Relaxed structures: Sb3W on amorphous SiO2

The learned potential PET-MAD made the oxide and the electrode by melting and quenching. DFT then relaxed the atoms toward forces of 0.1 eV/Å.

A periodic stack of oxide and electrode (O68Sb35Si34W12), relaxed in r2SCAN:
149
Lattice="10.5 0 0 0 10.5 0 0 0 27.1247" pbc="T T T"
O 6.914 6.856 0.063
O 5.33 4.706 0.315
Si 3.555 7.848 0.443
Si 5.186 3.154 0.746
O 9.361 3.353 0.826
O 6.699 2.588 0.89
Si 0.249 4.215 0.932
Si 5.906 6.047 1.02
O 7.257 9.313 1.124
O 1.564 3.327 1.263
O 4.664 7.039 1.302
O 2.856 8.905 1.433
Si 8.154 2.589 1.618
O 8.597 1.046 1.782
O 2.431 0.98 1.897
O 4.185 3.05 2.027
O 0.02 5.276 2.135
Si 2.634 2.554 2.198
O 6.757 5.607 2.328
Si 8.056 10.107 2.284
Si 2.592 10.015 2.559
O 9.298 9.168 2.684
O 7.879 3.298 3.059
O 1.289 9.572 3.383
Si 7.405 4.769 3.555
O 3.804 10.146 3.631
O 7.089 10.369 3.553
O 2.324 2.882 3.749
Si 10.317 5.701 3.68
O 0.175 7.25 3.843
Si 10.431 8.823 3.777
O 8.759 5.474 4.118
O 4.851 6.942 4.207
O 0.887 4.92 4.614
O 6.213 4.649 4.67
O 0.075 1.33 4.812
Si 2.126 3.946 4.947
Si 4.928 5.545 5.101
Si 6.799 10.299 5.141
O 3.538 4.724 5.194
O 9.926 9.305 5.242
Si 3.913 10.36 5.233
O 5.385 0.548 5.483
O 6.563 8.717 5.521
Si 5.189 7.848 5.559
Si 9.692 0.309 5.792
O 2.633 0.645 5.812
O 8.076 0.47 5.926
O 3.988 8.876 5.915
Si 1.248 1.476 6.004
O 1.688 3.023 6.224
O 5.245 6.461 6.464
O 0.195 0.712 7.061
Sb 1.302 7.147 8.12
Sb 5.845 5.511 9.337
Sb 8.105 7.324 9.334
Sb 3.919 7.603 9.284
Sb 2.621 0.376 9.634
Sb 10.139 5.293 9.592
Sb 4.797 2.554 9.946
Sb 0.727 8.845 10.333
Sb 7.908 3.166 10.468
Sb 7.942 0.275 10.553
Sb 2.668 4.145 11.002
Sb 0.86 1.939 11.16
Sb 5.277 9.823 11.648
Sb 2.701 7.402 11.904
Sb 5.605 5.65 12.245
W 3.562 1.508 12.283
Sb 7.745 7.545 12.334
W 6.202 1.866 12.428
Sb 10.151 5.81 12.546
W 9.041 1.65 12.821
W 7.979 3.999 13.042
Sb 10.119 9.551 13.519
W 7.345 10.285 13.511
Sb 2.627 3.649 13.799
Sb 2.851 9.819 13.794
W 0.881 1.508 13.936
W 5.455 3.627 14.242
W 10.143 3.695 14.632
W 5.014 0.89 14.806
Sb 5.612 8.574 14.794
W 7.486 2.238 15.094
Sb 7.666 5.218 15.518
Sb 4.011 5.927 15.604
W 9.407 0.705 15.76
Sb 1.061 5.926 15.892
Sb 8.823 8.385 15.902
W 6.78 10.288 16.497
Sb 1.294 1.994 16.588
Sb 5.401 2.707 16.982
Sb 9.14 3.324 17.232
Sb 3.88 0.261 17.275
Sb 0.386 9.261 17.585
Sb 2.732 4.839 17.988
Sb 3.791 7.58 18.039
Sb 6.672 7.819 18.315
Sb 8.869 0.513 18.578
Sb 6.153 10.326 19.324
O 0.079 7.11 19.969
O 0.968 1.714 20.579
O 0.442 4.473 20.76
O 1.688 9.475 20.918
Si 0.633 8.205 21.102
Si 10.452 5.961 21.177
Si 0.345 2.985 21.424
Si 1.59 0.516 21.536
O 9.304 2.656 21.697
O 9.775 8.872 21.689
O 8.976 5.833 21.86
O 2.933 1.249 22.133
O 0.952 6.915 22.124
O 6.742 2.512 22.331
O 3.822 6.567 22.439
O 8.379 0.306 22.592
Si 8.236 1.896 22.62
O 6.623 7.011 22.576
O 0.549 0.352 22.784
O 1.179 3.061 22.825
O 3.595 3.947 22.853
Si 9.708 9.944 22.884
Si 2.711 2.589 23.085
Si 7.919 6.139 23.056
Si 5.154 7.096 23.267
Si 3.546 5.398 23.6
O 7.25 4.807 23.656
Si 6.862 3.273 23.805
O 4.938 8.594 23.817
O 8.24 2.447 24.181
O 8.681 6.864 24.275
O 9.703 9.282 24.332
O 4.89 5.926 24.425
O 3.064 2.122 24.588
O 2.3 5.419 24.639
O 5.595 2.971 24.723
O 4.983 0.384 25.026
Si 9.629 7.872 25.103
Si 5.191 9.309 25.243
Si 4.513 1.894 25.267
O 0.598 7.264 25.293
O 6.712 9.032 25.704
Si 1.511 6.087 25.902
O 4.195 8.706 26.357
O 9.025 8.191 26.569
O 0.579 4.992 26.668
O 4.385 2.227 26.825
O 2.52 6.758 26.974
Si 7.471 8.355 26.961

A periodic stack of oxide and electrode (O68Sb35Si34W12), relaxed in r2SCAN:
149
Lattice="10.5 0 0 0 10.5 0 0 0 27.8571" pbc="T T T"
O 5.046 1.672 0.099
Si 9.357 7.656 0.907
O 7.941 8.439 0.928
O 3.042 0.354 1.123
Si 6.462 9.036 1.074
O 10.355 8.78 1.458
Si 5.602 1.49 1.602
O 6.361 0.067 1.699
O 9.637 6.32 1.804
O 5.802 7.948 2.05
O 0.847 0.449 2.249
O 6.235 2.918 2.153
O 3.96 4.555 2.404
O 1.775 6.182 2.363
Si 2.423 0.797 2.603
O 4.293 1.78 2.661
Si 10.352 9.801 2.694
Si 0.253 5.764 2.858
Si 4.853 3.336 2.99
O 0.221 4.152 3.039
Si 3.123 5.754 3.171
O 8.894 10.409 3.169
O 1.976 2.22 3.352
O 4.144 6.929 3.59
Si 5.643 7.536 3.58
O 2.98 10.176 3.671
Si 0.638 2.901 4.001
O 0.416 9.041 4.008
O 9.75 2.094 4.251
O 10.392 6.38 4.305
O 6.695 6.481 4.284
Si 8.789 0.816 4.537
O 5.06 3.635 4.537
O 5.873 8.889 4.455
O 2.556 5.246 4.573
O 7.234 1.215 4.916
Si 3.234 10.187 5.275
O 4.357 0.894 5.41
O 1.162 3.298 5.504
Si 0.32 9.458 5.568
O 9.524 10.451 5.731
Si 5.911 1.121 5.922
Si 2.048 4.583 5.932
Si 7.024 6.305 5.896
Si 10.235 6.529 5.898
O 1.731 10.21 5.947
Si 5.054 3.887 6.143
O 3.967 8.941 6.077
Si 5.606 8.893 6.071
O 8.633 6.185 6.192
O 6.136 5.056 6.439
O 0.044 8.064 6.363
O 0.921 5.598 6.603
O 5.744 2.523 6.728
O 3.505 4.203 6.654
O 6.363 7.598 6.665
O 6.196 10.246 6.759
Sb 8.92 3.241 8.655
Sb 0.659 1.376 9.123
Sb 4.497 2.434 9.683
Sb 8.969 10.112 9.75
Sb 8.401 6.114 10.023
Sb 1.069 7.674 10.181
Sb 1.245 4.255 10.437
Sb 7.314 1.933 10.559
Sb 3.834 8.077 10.894
Sb 5.057 5.181 11.094
Sb 3.308 0.678 11.488
W 9.208 3.879 11.5
W 0.735 1.815 11.964
Sb 7.467 8.055 12.025
W 3.173 3.36 12.29
W 10.191 6.382 12.275
Sb 0.018 9.619 12.261
W 2.53 5.938 12.422
W 7.428 5.445 12.732
Sb 5.718 3.162 13.404
W 0.809 4.116 13.383
Sb 9.068 2.219 13.637
Sb 3.368 8.49 13.754
Sb 5.057 6.222 14.021
W 9.324 7.881 14.157
Sb 1.997 1.823 14.549
W 9.219 5.031 14.606
W 1.326 6.65 14.659
Sb 7.636 10.12 14.668
W 3.297 4.32 14.777
Sb 7.351 6.811 15.875
Sb 0.612 9.102 15.895
W 1.065 4.398 16.056
Sb 4.454 0.135 16.501
Sb 5.082 3.01 16.557
Sb 7.997 3.414 16.651
Sb 3.136 6.286 16.766
Sb 10.031 6.671 17.038
Sb 8.421 0.464 17.419
Sb 0.631 2.112 17.56
Sb 6.14 9.564 18.509
Sb 2.83 0.812 18.789
Sb 0.655 4.386 19.14
Sb 4.381 3.098 19.398
Sb 8.227 4.396 19.378
Sb 8.565 1.756 20.237
O 9.368 8.845 20.424
Sb 5.852 1.03 20.698
O 1.702 7.984 20.937
O 7.285 7.328 21.242
Si 0.293 8.71 21.307
O 4.512 7.815 21.41
O 0.73 10.244 21.551
O 2.944 5.808 21.698
Si 8.48 8.326 21.737
Si 2.954 7.421 21.819
O 5.516 5.42 21.958
Si 5.853 7.024 21.976
O 1.301 2.149 22.419
O 9.927 7.899 22.477
Si 4.064 5.045 22.606
O 3.552 3.521 22.69
Si 0.783 0.679 22.843
O 7.744 9.295 22.843
Si 2.099 3.204 23.355
O 2.729 7.785 23.398
O 6.071 7.473 23.521
O 1.225 4.551 23.673
O 9.924 0.636 23.791
O 1.671 10.455 24.04
O 4.087 5.682 24.107
Si 6.993 8.645 24.156
Si 3.265 6.956 24.711
O 2.37 2.509 24.779
Si 0.347 0.004 25.029
O 10.108 6.253 24.983
O 6.003 9.617 25
Si 0.88 5.251 25.12
O 8.097 7.979 25.135
O 10.446 9.032 25.543
O 2.074 6.264 25.568
Si 9.585 7.64 25.676
O 4.085 7.93 25.7
Si 1.48 2.505 26.129
Si 4.879 9.271 26.146
O 0.503 1.179 26.153
O 0.737 3.972 26.165
O 3.81 10.472 26.422
O 9.6 7.258 27.236
O 2.56 2.27 27.301
O 5.686 9.011 27.524
Si 3.572 1.046 27.624
